Relaxed surfaces of WTa9 (Cmmm)

Miller indices refer to the conventional cell with roughly a = 14.3 Å, b = 14.3 Å, c = 5.3 Å. A slab's termination, or an adsorbate's site, needn't be the most stable one. Unless it was free, the lattice is the bulk crystal's, which may come from another functional.

A (110) slab (108 Ta and 12 W atoms), relaxed in r2SCAN+rVV10:
120
Lattice="10.1153 0 0 0 10.5709 0 0 0 35.1304" pbc="T T F"
Ta 5.059 2.643 7.573
Ta 2.449 2.643 8.12
Ta 1.32 5.349 8.052
Ta 2.6 7.928 8.1
Ta 1.32 10.507 8.052
Ta 9.947 2.643 8.703
Ta 10.038 7.928 8.714
W 3.863 0.088 8.774
W 3.863 5.197 8.774
Ta 6.748 1.324 9.392
Ta 6.748 3.962 9.392
Ta 6.933 6.639 9.447
Ta 6.933 9.218 9.447
Ta 9.408 5.303 9.782
Ta 9.408 10.553 9.782
Ta 4.414 7.928 9.917
Ta 4.311 2.643 10.13
Ta 1.762 1.323 10.711
Ta 1.762 3.963 10.711
Ta 1.831 6.625 10.698
Ta 1.831 9.231 10.698
Ta 4.673 5.324 11.236
Ta 4.673 10.532 11.236
Ta 9.091 2.643 11.385
Ta 9.099 7.928 11.384
Ta 7.507 5.292 11.856
Ta 7.507 10.565 11.856
Ta 6.345 7.928 12.134
Ta 6.341 2.643 12.154
W 10.1 5.287 12.5
W 10.1 10.569 12.5
Ta 3.735 7.928 12.813
Ta 3.729 2.643 12.881
Ta 2.597 0 13.203
Ta 2.597 5.285 13.203
Ta 1.013 2.643 13.548
Ta 1.032 7.928 13.53
Ta 5.408 5.289 13.858
Ta 5.408 10.567 13.858
Ta 8.289 1.331 14.316
Ta 8.289 3.955 14.316
Ta 8.293 6.618 14.315
Ta 8.293 9.238 14.315
Ta 5.716 2.643 14.935
Ta 5.712 7.928 14.915
Ta 0.649 5.288 15.14
Ta 0.649 10.569 15.14
Ta 3.207 6.602 15.736
Ta 3.207 9.255 15.736
Ta 3.202 1.312 15.754
Ta 3.202 3.973 15.754
Ta 0.337 2.643 16.266
Ta 0.347 7.928 16.26
W 6.084 0.001 16.524
W 6.084 5.284 16.524
Ta 7.667 2.643 16.882
Ta 7.671 7.928 16.875
Ta 8.767 0 17.2
Ta 8.767 5.285 17.2
Ta 5.035 2.643 17.572
Ta 5.041 7.928 17.558
Ta 1.31 0 17.931
Ta 1.31 5.286 17.931
Ta 2.41 7.928 18.249
Ta 2.406 2.643 18.256
W 3.993 5.287 18.607
W 3.993 10.569 18.607
Ta 9.73 2.643 18.871
Ta 9.74 7.928 18.865
Ta 6.869 1.316 19.395
Ta 6.869 3.969 19.395
Ta 6.875 6.598 19.376
Ta 6.875 9.259 19.376
Ta 9.428 0.002 19.99
Ta 9.428 5.283 19.99
Ta 4.364 2.643 20.215
Ta 4.36 7.928 20.196
Ta 1.784 1.333 20.816
Ta 1.784 3.953 20.816
Ta 1.787 6.616 20.814
Ta 1.787 9.24 20.814
Ta 4.669 0.004 21.272
Ta 4.669 5.282 21.272
Ta 9.045 2.643 21.6
Ta 9.064 7.928 21.582
Ta 7.48 0 21.928
Ta 7.48 5.286 21.928
Ta 6.348 7.928 22.249
Ta 6.342 2.643 22.318
W 10.092 0.002 22.631
W 10.092 5.284 22.631
Ta 3.732 2.643 22.997
Ta 3.735 7.928 22.976
Ta 2.57 0.006 23.274
Ta 2.57 5.279 23.274
Ta 0.978 2.643 23.746
Ta 0.986 7.928 23.745
Ta 5.404 0.038 23.895
Ta 5.404 5.247 23.895
Ta 8.246 1.339 24.432
Ta 8.246 3.946 24.432
Ta 8.315 6.608 24.419
Ta 8.315 9.248 24.419
Ta 5.766 7.928 25
Ta 5.662 2.643 25.213
Ta 0.669 0.018 25.348
Ta 0.669 5.268 25.348
Ta 3.144 1.353 25.684
Ta 3.144 3.932 25.684
Ta 3.329 6.609 25.738
Ta 3.329 9.247 25.738
Ta 0.039 2.643 26.416
W 6.214 5.373 26.356
Ta 0.13 7.928 26.427
W 6.214 10.483 26.356
Ta 7.476 2.643 27.03
Ta 7.628 7.928 27.011
Ta 8.757 0.064 27.078
Ta 8.757 5.222 27.078
Ta 5.018 7.928 27.558

A (010) slab (54 Ta and 6 W atoms), relaxed in r2SCAN+rVV10:
60
Lattice="5.2854 0 0 0 14.3323 0 0 0 27.8415" pbc="T T F"
Ta 2.643 4.571 7.654
Ta 2.643 9.761 7.654
Ta 0 5.777 7.933
Ta 0 8.555 7.933
Ta 1.219 0 7.999
Ta 4.067 0 7.999
Ta 0 3.005 8.007
Ta 0 11.328 8.007
Ta 2.643 7.166 8.921
Ta 2.643 2.3 8.965
Ta 2.643 12.033 8.965
Ta 1.324 4.584 10.313
Ta 3.961 4.584 10.313
W 0 7.166 10.297
Ta 1.324 9.749 10.313
Ta 3.961 9.749 10.313
Ta 2.643 0 10.425
W 0 1.529 10.371
W 0 12.803 10.371
Ta 2.643 2.348 11.765
Ta 2.643 7.166 11.797
Ta 2.643 11.984 11.765
Ta 0 5.78 12.646
Ta 0 8.552 12.646
Ta 0 2.906 12.725
Ta 0 11.426 12.725
Ta 1.312 0 12.958
Ta 3.973 0 12.958
Ta 2.643 4.761 13.243
Ta 2.643 9.571 13.243
Ta 2.643 2.405 14.599
Ta 2.643 11.927 14.599
Ta 1.312 7.166 14.883
Ta 3.973 7.166 14.883
Ta 0 4.26 15.117
Ta 0 10.072 15.117
Ta 0 1.386 15.195
Ta 0 12.946 15.195
Ta 2.643 0 16.045
Ta 2.643 4.818 16.076
Ta 2.643 9.514 16.076
Ta 2.643 7.166 17.416
W 0 0 17.545
Ta 1.324 2.582 17.528
Ta 3.961 2.582 17.528
W 0 5.637 17.471
W 0 8.696 17.471
Ta 1.324 11.75 17.528
Ta 3.961 11.75 17.528
Ta 2.643 0 18.92
Ta 2.643 4.867 18.876
Ta 2.643 9.466 18.876
Ta 0 4.162 19.834
Ta 1.219 7.166 19.843
Ta 4.067 7.166 19.843
Ta 0 10.171 19.834
Ta 0 1.389 19.909
Ta 0 12.943 19.909
Ta 2.643 2.595 20.187
Ta 2.643 11.737 20.187

A (401) slab (108 Ta and 12 W atoms), relaxed in r2SCAN+rVV10 with the first 49 atoms held:
120
Lattice="14.2779 0 0 7.139 12.7709 0 0 0 26.3965" pbc="T T F"
Ta 5.762 8.916 10.958
Ta 8.516 8.916 10.958
Ta 11.377 8.876 11.017
Ta 17.179 8.876 11.017
Ta 11.903 5.647 11.071
Ta 16.653 5.647 11.071
Ta 2.592 0.734 11.241
Ta 11.686 0.734 11.241
Ta 11.954 11.641 11.648
Ta 16.602 11.641 11.648
W 7.139 11.587 11.728
Ta 14.278 9.872 11.891
Ta 5.653 1.834 11.986
Ta 8.625 1.834 11.986
Ta 14.278 1.834 11.986
Ta 7.139 6.567 12.082
W 14.278 4.851 12.244
Ta 4.815 4.797 12.325
Ta 9.463 4.797 12.325
Ta 2.592 2.933 12.731
Ta 11.686 2.933 12.731
Ta 9.514 10.792 12.901
Ta 19.042 10.792 12.901
Ta 12.901 7.522 13.015
Ta 15.655 7.522 13.015
Ta 4.238 7.562 12.956
Ta 10.04 7.562 12.956
Ta 14.278 12.071 13.382
W 7.139 4.021 13.469
Ta 7.139 8.742 13.557
Ta 1.377 0.52 13.923
Ta 12.901 0.52 13.923
Ta 4.238 0.48 13.982
Ta 10.04 0.48 13.982
Ta 11.903 10.021 14.037
Ta 16.653 10.021 14.037
Ta 11.686 5.109 14.207
Ta 16.87 5.109 14.207
Ta 4.815 3.245 14.614
Ta 9.463 3.245 14.614
W 14.278 3.191 14.694
Ta 7.139 1.476 14.856
Ta 5.653 6.209 14.952
Ta 8.625 6.209 14.952
Ta 14.278 6.209 14.952
Ta 7.139 10.942 15.048
W 14.278 9.226 15.21
Ta 9.463 9.172 15.29
Ta 19.093 9.172 15.29
Ta 14.278 2.854 7.742
W 14.278 8.366 7.814
Ta 14.278 12.234 7.847
Ta 5.823 4.68 8.106
Ta 8.455 4.68 8.106
Ta 2.631 4.56 8.212
Ta 11.647 4.56 8.212
Ta 2.364 1.266 8.36
Ta 11.914 1.266 8.36
Ta 9.576 8.771 8.425
Ta 18.98 8.771 8.425
Ta 12.013 7.319 8.674
Ta 16.543 7.319 8.674
Ta 14.278 5.432 8.942
Ta 7.139 10.336 8.888
Ta 7.139 2.056 9.102
W 7.139 7.245 9.077
Ta 12.798 10.24 9.13
Ta 15.758 10.24 9.13
Ta 4.827 0.357 9.247
Ta 9.451 0.357 9.247
W 14.278 0.492 9.546
Ta 9.689 11.268 9.713
Ta 18.867 11.268 9.713
Ta 4.256 3.194 9.927
Ta 10.022 3.194 9.927
Ta 4.77 6.381 9.978
Ta 9.508 6.381 9.978
Ta 12.886 3.13 10.105
Ta 15.67 3.13 10.105
Ta 14.278 7.683 10.422
W 14.278 12.421 10.538
Ta 7.139 4.321 10.556
Ta 11.64 7.36 15.698
Ta 16.916 7.36 15.698
Ta 2.351 2.383 15.876
Ta 11.927 2.383 15.876
Ta 12.922 11.834 15.987
Ta 15.634 11.834 15.987
Ta 10.036 11.997 15.985
Ta 18.52 11.997 15.985
Ta 7.139 3.699 16.354
Ta 14.278 0.383 16.47
W 7.139 8.382 16.507
Ta 4.75 1.637 16.921
Ta 9.528 1.637 16.921
Ta 4.226 4.861 17.007
Ta 10.052 4.861 17.007
Ta 12.867 4.938 16.954
Ta 15.689 4.938 16.954
Ta 11.647 9.595 17.26
Ta 16.908 9.595 17.26
W 14.278 7.686 17.375
Ta 4.845 7.635 17.654
Ta 9.433 7.635 17.654
Ta 8.59 10.585 17.708
Ta 19.966 10.585 17.708
W 7.139 0.782 17.843
Ta 7.139 5.873 17.788
Ta 14.278 2.71 17.856
Ta 14.278 10.429 18.046
Ta 2.056 0.661 18.3
Ta 12.222 0.661 18.3
Ta 11.944 7.057 18.503
Ta 16.612 7.057 18.503
Ta 11.723 12.163 18.478
Ta 16.833 12.163 18.478
Ta 2.79 3.19 18.622
Ta 11.488 3.19 18.622
Ta 5.853 3.306 18.817
Ta 8.425 3.306 18.817

A (131) slab (81 Ta and 9 W atoms), relaxed in r2SCAN+rVV10 with the first 35 atoms held:
90
Lattice="11.4129 0 0 4.8614 13.7996 0 0 0 25.1551" pbc="T T F"
Ta 0.911 1.851 10.626
Ta 13.532 9.461 10.838
Ta 7.77 0.68 10.89
Ta 6.695 3.682 10.894
Ta 7.212 9.883 10.884
Ta 9.854 3.186 11.147
Ta 5.867 12.756 11.2
Ta 9.057 7.76 11.538
W 3.537 3.216 11.555
Ta 14.412 12.327 11.619
Ta 13.612 6.32 11.674
Ta 8.711 12.184 11.747
Ta 5.081 5.855 12.072
Ta 11.593 11.72 12.146
Ta 10.794 5.713 12.201
W 5.395 1.025 12.264
Ta 4.735 10.279 12.282
Ta 7.926 5.284 12.62
Ta 10.49 1.054 12.673
Ta 2.236 0.558 12.926
Ta 12.574 3.56 12.93
Ta 6.58 8.157 12.936
Ta 11.673 8.578 12.982
Ta 8.02 2.389 13.194
Ta 3.416 7.904 13.381
Ta 9.274 9.944 13.425
Ta 5.689 3.713 13.627
W 13.827 10.613 13.627
Ta 6.967 11.282 13.828
Ta 12.824 13.322 13.873
Ta 3.358 5.037 14.06
Ta 10.218 3.867 14.324
Ta 9.143 6.869 14.328
Ta 4.567 12.648 14.271
Ta 9.66 13.069 14.318
Ta 4.005 0.105 7.664
Ta 4.974 7.079 7.789
Ta 10.275 11.204 7.753
Ta 7.237 0.174 7.949
Ta 14.678 9.357 8.041
Ta 6.67 4.639 8.202
Ta 11.826 9.054 8.158
Ta 6.285 9.394 8.211
Ta 11.098 2.766 8.339
W 1.258 0.154 8.492
Ta 2.647 2.727 8.568
Ta 8.907 8.507 8.706
Ta 8.323 2.6 8.796
Ta 13.694 7.001 8.849
W 7.905 11.686 9.069
Ta 5.427 2.071 9.194
Ta 12.891 11.677 9.241
Ta 10.13 0.309 9.433
Ta 4.236 5.061 9.526
Ta 4.596 11.077 9.525
Ta 9.276 5.373 9.617
Ta 10.44 12.996 9.824
Ta 12.38 4.598 9.954
Ta 6.876 6.821 9.976
W 11.366 7.417 10.135
Ta 3.275 0.606 10.302
Ta 4.528 8.123 10.426
Ta 10.36 10.099 10.427
Ta 12.25 6.377 14.582
Ta 3.502 2.145 14.745
W 5.926 6.384 14.872
Ta 11.954 1.648 14.961
Ta 11.503 10.891 14.975
Ta 4.683 9.5 15.126
Ta 6.338 1.662 15.296
W 7.86 4.174 15.528
Ta 9.197 1.115 15.607
Ta 7.513 8.998 15.633
Ta 13.237 8.925 15.727
Ta 7.143 13.411 15.697
Ta 1.542 4.093 15.947
Ta 10.385 8.542 15.995
Ta 3.313 6.692 16.185
Ta 14.232 11.789 16.219
Ta 5.01 4.226 16.306
Ta 9.022 11.321 16.317
Ta 10.507 5.669 16.594
Ta 11.698 13.087 16.606
Ta 5.854 11.292 16.705
Ta 7.912 6.442 16.889
Ta 4.485 0.56 16.957
W 16.051 13.774 16.994
Ta 10.519 2.937 17.087
Ta 5.513 7.825 17.138
Ta 1.771 1.843 17.42
